Relaxed surfaces of Y3GeN2 (P63/mmc)

Miller indices refer to the conventional cell with roughly a = 3.5 Å, c = 20.0 Å. A slab's termination, or an adsorbate's site, needn't be the most stable one. Unless it was free, the lattice is the bulk crystal's, which may come from another functional.

A (10-10) slab (6 Ge, 12 N and 18 Y atoms), relaxed in RPBE with the first 20 atoms held:
36
Lattice="3.525 0 0 0 20.2739 0 0 0 27.511" pbc="T T F"
Y 0 2.747 11.72
Y 0 7.39 11.72
N 0 11.607 11.72
N 0 18.804 11.72
N 1.763 1.47 12.738
N 1.763 8.667 12.738
Y 1.763 12.884 12.738
Y 1.763 17.527 12.738
Y 0 0 13.755
Ge 0 5.068 13.755
Y 0 10.137 13.755
Ge 0 15.205 13.755
Y 1.763 2.747 14.773
Y 1.763 7.39 14.773
N 1.763 11.607 14.773
N 1.763 18.804 14.773
N 0 1.47 15.791
N 0 8.667 15.791
Y 0 12.884 15.791
Y 0 17.527 15.791
Ge 0 5.068 8.254
Y 1.763 2.593 8.707
Y 1.763 7.544 8.707
N 0 1.442 9.73
N 0 8.695 9.73
Ge 1.763 5.068 10.382
Y 1.763 10.179 10.823
Y 1.763 20.232 10.823
Y 1.763 0.042 16.688
Y 1.763 10.095 16.688
Ge 1.763 15.205 17.129
N 0 11.579 17.781
N 0 18.832 17.781
Y 1.763 12.729 18.804
Y 1.763 17.681 18.804
Ge 0 15.205 19.257

A (10-10) slab (6 Ge, 12 N and 18 Y atoms), relaxed in RPBE with the first 20 atoms held:
36
Lattice="3.525 0 0 0 20.2739 0 0 0 27.511" pbc="T T F"
Ge 0 5.068 7.004
Y 1.763 2.593 7.457
Y 1.763 7.544 7.457
N 0 1.442 8.48
N 0 8.695 8.48
Ge 1.763 5.068 9.132
Y 1.763 10.179 9.573
Y 1.763 20.232 9.573
Y 0 2.747 10.47
Y 0 7.39 10.47
N 0 11.607 10.47
N 0 18.804 10.47
N 1.763 1.47 11.488
N 1.763 8.667 11.488
Y 1.763 12.884 11.488
Y 1.763 17.527 11.488
Y 0 0 12.505
Ge 0 5.068 12.505
Y 0 10.137 12.505
Ge 0 15.205 12.505
Y 1.763 2.74 13.59
Y 1.763 7.397 13.59
N 1.763 11.657 13.56
N 1.763 18.754 13.56
N 0 1.367 14.467
N 0 8.77 14.467
Y 0 13.016 14.557
Y 0 17.395 14.557
Y 1.763 10.192 15.413
Y 1.763 20.219 15.413
Ge 1.763 15.205 15.982
N 0 11.626 16.53
N 0 18.785 16.53
Y 1.763 12.723 17.596
Y 1.763 17.688 17.596
Ge 0 15.205 18.061

A (10-10) slab with O added as an adsorbate (12 Ge, 24 N, 1 O and 36 Y atoms), relaxed in RPBE with the first 40 atoms held:
73
Lattice="7.05 0 0 0 20.2739 0 0 0 27.511" pbc="T T F"
Ge 0 5.068 7.004
Ge 3.525 5.068 7.004
Y 1.763 2.593 7.457
Y 5.288 2.593 7.457
Y 1.763 7.544 7.457
Y 5.288 7.544 7.457
N 0 1.442 8.48
N 3.525 1.442 8.48
N 0 8.695 8.48
N 3.525 8.695 8.48
Ge 1.763 5.068 9.132
Ge 5.288 5.068 9.132
Y 1.763 10.179 9.573
Y 5.288 10.179 9.573
Y 1.763 20.232 9.573
Y 5.288 20.232 9.573
Y 0 2.747 10.47
Y 3.525 2.747 10.47
Y 0 7.39 10.47
Y 3.525 7.39 10.47
N 0 11.607 10.47
N 3.525 11.607 10.47
N 0 18.804 10.47
N 3.525 18.804 10.47
N 1.763 1.47 11.488
N 5.288 1.47 11.488
N 1.763 8.667 11.488
N 5.288 8.667 11.488
Y 1.763 12.884 11.488
Y 5.288 12.884 11.488
Y 1.763 17.527 11.488
Y 5.288 17.527 11.488
Y 0 0 12.505
Y 3.525 0 12.505
Ge 0 5.068 12.505
Ge 3.525 5.068 12.505
Y 0 10.137 12.505
Y 3.525 10.137 12.505
Ge 0 15.205 12.505
Ge 3.525 15.205 12.505
N 1.769 18.744 13.55
N 5.279 18.744 13.55
Y 1.762 2.74 13.606
Y 5.288 2.74 13.606
Y 1.763 7.402 13.592
Y 5.287 7.402 13.592
N 1.755 11.651 13.551
N 5.295 11.651 13.551
N 3.524 1.409 14.401
N 7.049 1.405 14.415
N 0 8.764 14.463
N 3.525 8.764 14.465
Y 3.525 12.991 14.534
Y 0 13.045 14.59
Y 7.048 17.361 14.601
Y 3.522 17.433 14.655
Y 1.758 10.198 15.411
Y 5.292 10.199 15.411
Y 1.764 20.183 15.449
Y 5.284 20.184 15.449
Ge 1.908 15.212 15.976
Ge 5.139 15.213 15.977
N 7.048 18.834 16.315
N 0 11.61 16.529
N 3.525 11.604 16.525
N 3.524 18.943 16.477
Y 1.774 12.749 17.565
Y 5.276 12.747 17.567
Ge 7.049 15.163 17.803
Y 1.571 17.803 17.872
Y 5.454 17.802 17.865
Ge 3.522 15.234 18.164
O 7.036 18.309 19.113

A (10-10) slab with O added as an adsorbate (12 Ge, 24 N, 1 O and 36 Y atoms), relaxed in RPBE with the first 40 atoms held:
73
Lattice="7.05 0 0 0 20.2739 0 0 0 27.511" pbc="T T F"
Ge 0 5.068 7.004
Ge 3.525 5.068 7.004
Y 1.763 2.593 7.457
Y 5.288 2.593 7.457
Y 1.763 7.544 7.457
Y 5.288 7.544 7.457
N 0 1.442 8.48
N 3.525 1.442 8.48
N 0 8.695 8.48
N 3.525 8.695 8.48
Ge 1.763 5.068 9.132
Ge 5.288 5.068 9.132
Y 1.763 10.179 9.573
Y 5.288 10.179 9.573
Y 1.763 20.232 9.573
Y 5.288 20.232 9.573
Y 0 2.747 10.47
Y 3.525 2.747 10.47
Y 0 7.39 10.47
Y 3.525 7.39 10.47
N 0 11.607 10.47
N 3.525 11.607 10.47
N 0 18.804 10.47
N 3.525 18.804 10.47
N 1.763 1.47 11.488
N 5.288 1.47 11.488
N 1.763 8.667 11.488
N 5.288 8.667 11.488
Y 1.763 12.884 11.488
Y 5.288 12.884 11.488
Y 1.763 17.527 11.488
Y 5.288 17.527 11.488
Y 0 0 12.505
Y 3.525 0 12.505
Ge 0 5.068 12.505
Ge 3.525 5.068 12.505
Y 0 10.137 12.505
Y 3.525 10.137 12.505
Ge 0 15.205 12.505
Ge 3.525 15.205 12.505
Y 1.762 2.738 13.586
Y 5.288 2.738 13.586
Y 1.762 7.401 13.593
Y 5.288 7.401 13.593
N 1.771 11.663 13.56
N 5.279 11.663 13.56
N 1.77 18.754 13.563
N 5.28 18.754 13.563
N 0 1.373 14.472
N 3.525 1.375 14.468
N 0 8.76 14.461
N 3.525 8.759 14.458
Y 0 12.996 14.53
Y 0 17.419 14.548
Y 3.525 13.007 14.589
Y 3.525 17.395 14.566
Y 1.769 10.199 15.421
Y 5.281 10.199 15.421
Y 1.763 20.235 15.407
Y 5.287 20.235 15.407
Ge 1.666 15.208 15.995
Ge 5.384 15.208 15.995
N 0 11.616 16.476
N 3.525 11.581 16.523
N 0 18.784 16.546
N 3.525 18.824 16.556
Y 1.7 12.735 17.63
Y 5.35 12.735 17.63
Y 1.79 17.735 17.594
Y 5.26 17.735 17.594
Ge 3.525 15.225 17.985
Ge 0 15.354 18.155
O 0 13.573 18.86

A (10-10) slab (12 Ge, 24 N and 36 Y atoms), relaxed in RPBE with the first 40 atoms held:
72
Lattice="7.05 0 0 0 20.2739 0 0 0 27.511" pbc="T T F"
Ge 0 5.068 7.004
Ge 3.525 5.068 7.004
Y 1.763 2.593 7.457
Y 5.288 2.593 7.457
Y 1.763 7.544 7.457
Y 5.288 7.544 7.457
N 0 1.442 8.48
N 3.525 1.442 8.48
N 0 8.695 8.48
N 3.525 8.695 8.48
Ge 1.763 5.068 9.132
Ge 5.288 5.068 9.132
Y 1.763 10.179 9.573
Y 5.288 10.179 9.573
Y 1.763 20.232 9.573
Y 5.288 20.232 9.573
Y 0 2.747 10.47
Y 3.525 2.747 10.47
Y 0 7.39 10.47
Y 3.525 7.39 10.47
N 0 11.607 10.47
N 3.525 11.607 10.47
N 0 18.804 10.47
N 3.525 18.804 10.47
N 1.763 1.47 11.488
N 5.288 1.47 11.488
N 1.763 8.667 11.488
N 5.288 8.667 11.488
Y 1.763 12.884 11.488
Y 5.288 12.884 11.488
Y 1.763 17.527 11.488
Y 5.288 17.527 11.488
Y 0 0 12.505
Y 3.525 0 12.505
Ge 0 5.068 12.505
Ge 3.525 5.068 12.505
Y 0 10.137 12.505
Y 3.525 10.137 12.505
Ge 0 15.205 12.505
Ge 3.525 15.205 12.505
Y 1.763 2.737 13.59
Y 5.287 2.737 13.59
Y 1.762 7.4 13.591
Y 5.287 7.4 13.591
N 1.762 11.659 13.562
N 5.289 11.659 13.562
N 1.761 18.751 13.561
N 5.289 18.751 13.561
N 0 1.368 14.468
N 3.525 1.366 14.468
N 0 8.768 14.468
N 3.525 8.768 14.468
Y 0.001 13.013 14.561
Y 3.526 13.009 14.556
Y 0 17.399 14.561
Y 3.525 17.401 14.556
Y 1.764 10.189 15.413
Y 5.289 10.189 15.413
Y 1.762 20.222 15.413
Y 5.287 20.222 15.413
Ge 1.779 15.204 15.997
Ge 5.273 15.204 15.997
N 0 11.622 16.534
N 3.525 11.624 16.535
N 0.001 18.784 16.53
N 3.525 18.782 16.536
Y 1.764 12.712 17.6
Y 5.287 12.712 17.6
Y 1.764 17.693 17.598
Y 5.287 17.695 17.6
Ge 0.001 15.202 18.074
Ge 3.526 15.204 18.106
